Relaxed structures from a DFT study of the Σ31 (651)[-111] symmetric tilt grain boundary in bcc W

They can include metastable forms and reference structures, such as a clean host or a free molecule. Learned potentials proposed many of the starting structures, and made any amorphous part.

One form of the boundary (W62), relaxed in r2SCAN:
62
Lattice="2.7444 0 0 -0.9148 14.4064 0 0 0 25.4743" pbc="T T T"
W 1.636 13.82 0.222
W 1.615 1.98 0.67
W 0.63 4.488 1.188
W -0.266 7.114 1.693
W 1.621 9.675 2.069
W 0.761 12.219 2.261
W 0.783 0.407 2.573
W 2.395 2.775 3.269
W 1.426 5.321 3.53
W 0.669 8.144 4.179
W -0.081 10.806 4.492
W 1.762 13.396 4.461
W 0.377 3.602 5.724
W 2.219 6.192 5.755
W 1.127 0.941 6.037
W 0.969 12.524 6.686
W 1.938 9.978 6.947
W 0.325 7.611 7.643
W 1.218 5.016 7.955
W 2.078 2.471 8.147
W -0.723 14.317 8.523
W 0.172 11.691 9.028
W 1.157 9.183 9.546
W 2.093 6.617 9.994
W 0.245 4.061 10.294
W 1.134 1.519 10.567
W 1.116 13.364 10.971
W -0.686 10.805 11.477
W 0.256 8.246 11.982
W 1.153 5.684 12.386
W 2.042 3.142 12.659
W 0.194 0.586 12.959
W 0.215 12.427 13.407
W 1.2 9.918 13.925
W 2.095 7.292 14.43
W 0.209 4.732 14.807
W 1.069 2.187 14.999
W 1.047 13.999 15.311
W -0.566 11.631 16.006
W 0.403 9.086 16.267
W 1.16 6.262 16.916
W 0.068 1.011 17.198
W 1.91 3.601 17.23
W -0.39 8.214 18.492
W 1.453 10.804 18.461
W 0.703 13.465 18.774
W 0.861 1.883 19.423
W -0.108 4.428 19.684
W 1.504 6.796 20.38
W 0.611 9.391 20.692
W -0.249 11.935 20.884
W 2.553 0.089 21.26
W 1.657 2.715 21.766
W 0.672 5.224 22.284
W -0.264 7.789 22.732
W 1.585 10.345 23.031
W 0.696 12.888 23.304
W 0.714 1.043 23.708
W -0.229 3.602 24.214
W 1.573 6.16 24.72
W 0.676 8.722 25.123
W -0.213 11.264 25.396

One form of the boundary (W62), relaxed in r2SCAN:
62
Lattice="2.7444 0 0 -0.9148 14.4064 0 0 0 25.3588" pbc="T T T"
W 1.136 13.951 0.399
W 1.129 2.119 0.795
W 0.257 4.653 1.031
W 2.128 7.215 1.407
W 1.226 9.851 1.885
W 0.266 12.382 2.354
W 0.251 0.513 2.823
W 2.099 3.046 3.167
W 1.201 5.588 3.431
W 0.294 8.174 3.809
W -0.65 10.755 4.286
W 1.157 13.311 4.832
W 1.19 1.431 5.284
W 0.308 3.966 5.541
W 2.146 6.537 5.77
W 1.196 9.127 6.202
W 0.179 11.612 6.729
W -0.67 14.252 7.358
W 2.188 2.407 7.771
W 1.287 4.989 7.846
W 0.375 7.557 8.057
W 1.933 9.867 8.837
W 0.903 12.373 9.058
W 2.245 6.306 10.014
W 0.478 3.756 10.103
W 1.459 1.226 10.245
W 1.709 13.344 11.199
W -0.135 10.792 11.282
W 0.639 8.192 11.628
W 1.44 5.435 12.236
W 2.415 2.883 12.507
W 0.693 0.455 13.078
W 0.701 12.288 13.475
W 1.573 9.754 13.71
W -0.298 7.191 14.086
W 0.604 4.555 14.564
W 1.564 2.024 15.033
W 1.578 13.893 15.502
W -0.269 11.36 15.847
W 0.628 8.819 16.111
W 1.536 6.233 16.488
W 2.48 3.652 16.966
W 0.673 1.095 17.511
W 0.639 12.975 17.963
W 1.522 10.44 18.22
W -0.316 7.869 18.45
W 0.634 5.279 18.881
W 1.651 2.794 19.409
W 2.5 0.155 20.038
W 0.542 9.418 20.526
W -0.358 11.999 20.45
W 1.454 6.849 20.737
W -0.104 4.54 21.516
W 0.926 2.034 21.737
W -0.415 8.1 22.694
W 1.352 10.651 22.782
W 0.37 13.18 22.925
W 0.121 1.063 23.879
W 1.964 3.615 23.961
W 1.191 6.215 24.308
W 0.389 8.972 24.915
W -0.585 11.524 25.186

One form of the boundary (W66), relaxed in r2SCAN:
66
Lattice="2.7444 0 0 -0.9148 14.4064 0 0 0 27.103" pbc="T T T"
W 2.083 1.011 0.184
W 1.144 3.602 0.601
W 0.204 6.192 1.018
W 2.033 8.74 1.44
W 1.146 11.263 1.837
W 0.261 13.787 2.189
W 0.266 1.958 2.55
W 2.059 4.556 2.981
W 1.079 7.072 3.435
W 0.196 9.673 3.911
W -0.657 12.21 4.311
W 2.138 0.345 4.543
W 1.242 2.966 4.878
W 0.106 5.35 5.538
W 1.886 7.889 5.776
W 1.13 10.681 6.424
W 0.393 1.521 6.747
W 0.382 13.339 6.755
W 0.839 6.136 7.998
W -0.064 8.724 8.007
W 1.587 3.478 8.33
W 2.344 0.686 8.978
W -0.351 12.553 9.215
W 0.785 10.169 9.876
W 1.68 7.548 10.211
W -0.2 5.007 10.443
W 0.653 2.47 10.843
W 0.621 14.276 11.319
W 1.601 11.759 11.772
W -0.192 9.161 12.204
W 0.718 6.584 12.565
W 1.603 4.06 12.917
W 2.49 1.536 13.314
W -0.254 13.395 13.736
W 0.686 10.805 14.153
W 1.626 8.215 14.57
W -0.203 5.667 14.991
W 0.684 3.143 15.388
W 1.569 0.62 15.741
W 1.564 12.448 16.102
W -0.229 9.85 16.533
W 0.751 7.334 16.986
W 1.634 4.733 17.463
W 2.487 2.196 17.862
W -0.308 14.061 18.095
W 0.587 11.44 18.429
W 1.723 9.056 19.09
W -0.057 6.517 19.327
W 0.7 3.725 19.975
W 1.448 1.067 20.307
W 1.436 12.885 20.298
W 0.991 8.27 21.55
W 1.894 5.682 21.558
W 0.242 10.928 21.882
W -0.514 13.72 22.529
W 2.181 1.853 22.767
W 1.045 4.237 23.427
W 0.149 6.858 23.762
W 2.029 9.4 23.994
W 1.176 11.936 24.394
W 1.208 0.131 24.87
W 0.228 2.647 25.324
W 2.021 5.245 25.755
W 1.111 7.823 26.116
W 0.226 10.346 26.469
W -0.661 12.87 26.866

One form of the boundary (W64), relaxed in r2SCAN:
64
Lattice="2.7444 0 0 -0.9148 14.4064 0 0 0 26.3024" pbc="T T T"
W 1.228 13.564 0.296
W 1.236 1.668 0.811
W 0.338 4.181 1.168
W 2.19 6.739 1.406
W 1.277 9.355 1.729
W 0.326 11.95 2.191
W 0.282 0.075 2.853
W 2.149 2.576 3.338
W 1.284 5.121 3.557
W 0.383 7.698 3.68
W -0.526 10.333 4.044
W 1.075 12.732 4.688
W 1.175 0.967 5.476
W 0.399 3.631 5.827
W 2.26 6.257 5.835
W 1.338 8.812 5.838
W 1.706 13.24 7.102
W -0.289 10.636 7.425
W 0.48 7.804 7.981
W 1.409 5.196 8.113
W 2.358 2.65 8.319
W 0.701 0.254 9.028
W 0.643 12.104 9.474
W 1.489 9.549 9.839
W -0.385 6.884 10.229
W 0.551 4.301 10.494
W 1.526 1.8 10.969
W 1.525 13.668 11.476
W -0.321 11.143 11.9
W 0.563 8.586 12.217
W 1.471 5.98 12.547
W 2.407 3.407 12.933
W 0.602 0.842 13.448
W 0.594 12.738 13.962
W 1.492 10.226 14.319
W -0.36 7.667 14.557
W 0.553 5.051 14.88
W 1.503 2.456 15.342
W 1.548 14.332 16.005
W -0.319 11.831 16.489
W 0.545 9.286 16.709
W 1.446 6.708 16.831
W 2.356 4.074 17.195
W 0.755 1.674 17.84
W 0.655 13.44 18.628
W 0.492 5.594 18.99
W -0.43 8.149 18.987
W 1.431 10.775 18.979
W 0.124 1.166 20.254
W 2.119 3.77 20.576
W 1.35 6.603 21.132
W 0.42 9.21 21.264
W -0.528 11.756 21.471
W 1.128 14.152 22.179
W 1.187 2.303 22.625
W 0.341 4.857 22.99
W 2.215 7.522 23.381
W 1.278 10.105 23.645
W 0.304 12.606 24.12
W 0.304 0.738 24.627
W 2.15 3.263 25.051
W 1.267 5.82 25.368
W 0.358 8.426 25.698
W -0.577 10.999 26.084

The cleaved cell (W62), relaxed in r2SCAN:
62
Lattice="2.7444 0 0 -0.9148 14.4064 0 0 0 38.4743" pbc="T T F"
W 1.056 12.515 6.986
W 2.003 10.028 7.346
W 0.218 7.533 7.747
W 1.125 5.028 8.133
W 2.022 2.476 8.488
W -0.694 14.314 8.748
W 0.218 11.711 9.237
W 1.13 9.152 9.689
W 2.046 6.614 10.113
W 0.207 4.084 10.463
W 1.142 1.53 10.788
W 1.139 13.374 11.18
W 2.052 10.789 11.673
W 0.226 8.238 12.145
W 1.13 5.694 12.553
W 2.018 3.156 12.853
W 0.185 0.588 13.173
W 0.205 12.422 13.609
W 1.188 9.912 14.102
W 2.08 7.298 14.602
W 0.195 4.746 14.991
W 1.058 2.203 15.195
W 1.038 14.003 15.507
W -0.574 11.631 16.193
W 0.39 9.088 16.445
W 1.139 6.265 17.104
W 0.049 1.015 17.398
W 1.891 3.602 17.424
W -0.397 8.23 18.672
W 1.442 10.82 18.657
W 0.693 13.478 18.979
W 0.85 1.88 19.624
W -0.119 4.422 19.872
W 1.495 6.795 20.551
W 0.598 9.401 20.872
W -0.268 11.945 21.084
W 2.535 0.091 21.476
W 1.648 2.705 21.969
W 0.674 5.216 22.454
W -0.269 7.8 22.886
W 1.569 10.369 23.215
W 0.682 12.905 23.533
W 0.696 1.039 23.943
W -0.224 3.586 24.413
W 1.577 6.158 24.856
W 0.667 8.724 25.257
W -0.248 11.28 25.609
W 1.594 13.819 25.967
W 1.594 1.956 26.381
W 0.673 4.521 26.812
W -0.222 7.101 27.277
W 1.61 9.653 27.669
W 0.677 12.201 28.028
W 0.678 0.331 28.402
W 2.501 2.879 28.815
W 1.593 5.441 29.242
W 0.681 8.038 29.711
W -0.248 10.595 29.987
W 1.59 13.147 30.361
W 1.594 1.259 30.754
W 0.632 3.766 31.147
W -0.314 6.254 31.488

The cleaved cell (W62), relaxed in r2SCAN:
62
Lattice="2.7444 0 0 -0.9148 14.4064 0 0 0 38.4743" pbc="T T F"
W 1.991 5.841 7.014
W 0.192 3.355 7.323
W 1.157 0.838 7.69
W 1.163 12.705 8.085
W 2.07 10.135 8.499
W 0.253 7.59 8.806
W 1.156 5.016 9.261
W 2.055 2.458 9.643
W -0.679 14.302 10.024
W 0.246 11.744 10.418
W 1.19 9.19 10.84
W 2.092 6.659 11.267
W 0.227 4.107 11.691
W 1.138 1.542 12.042
W 1.147 13.371 12.424
W -0.662 10.803 12.839
W 0.26 8.257 13.306
W 1.148 5.721 13.732
W 2.046 3.183 14.069
W 0.206 0.608 14.402
W 0.239 12.432 14.819
W 1.211 9.923 15.283
W 2.104 7.321 15.777
W 0.214 4.769 16.182
W 1.074 2.22 16.41
W 1.055 14.008 16.733
W -0.559 11.63 17.388
W 0.406 9.094 17.632
W 1.162 6.296 18.287
W 0.074 1.05 18.608
W 1.91 3.636 18.629
W 1.453 10.839 19.846
W -0.383 8.253 19.866
W 0.704 13.499 20.187
W 0.863 1.891 20.842
W -0.101 4.427 21.086
W 1.513 6.805 21.741
W 0.617 9.424 22.064
W -0.244 11.973 22.292
W 2.561 0.118 22.697
W 1.669 2.72 23.191
W 0.696 5.229 23.655
W -0.251 7.812 24.073
W 1.588 10.386 24.405
W 0.691 12.924 24.743
W 0.717 1.053 25.168
W -0.205 3.6 25.635
W 1.605 6.168 26.051
W 0.68 8.745 26.433
W -0.231 11.31 26.783
W 1.635 13.862 27.207
W 1.648 1.987 27.634
W 0.703 4.541 28.056
W -0.221 7.098 28.451
W 1.597 9.661 28.832
W 0.698 12.219 29.213
W 0.71 0.387 29.668
W 2.527 2.932 29.975
W 1.621 5.502 30.39
W 0.699 8.042 30.785
W -0.266 10.558 31.151
W 1.533 13.044 31.46
